Relaxed surfaces of Ti5B8HgPb (P3m1)

Miller indices refer to the conventional cell with roughly a = 3.1 Å, c = 20.4 Å. A slab's termination, or an adsorbate's site, needn't be the most stable one. Unless it was free, the lattice is the bulk crystal's, which may come from another functional.

A (0001) slab (8 B, 1 Hg, 1 Pb and 5 Ti atoms), relaxed in r2SCAN with the first 7 atoms held:
15
Lattice="3.0699 0 0 -1.535 2.6586 0 0 0 32.1727" pbc="T T F"
Ti 0 0 12.981
B 1.535 0.886 14.588
B 0 1.772 14.587
Ti 0 0 16.19
B 1.535 0.886 17.791
B 0 1.772 17.791
Ti 0 0 19.397
Pb 1.535 0.886 7.256
Ti 0 0 9.854
B 1.535 0.886 11.374
B 0 1.772 11.363
B 1.535 0.886 21.015
B 0 1.772 21.006
Ti 0 0 22.524
Hg 0 1.772 24.876
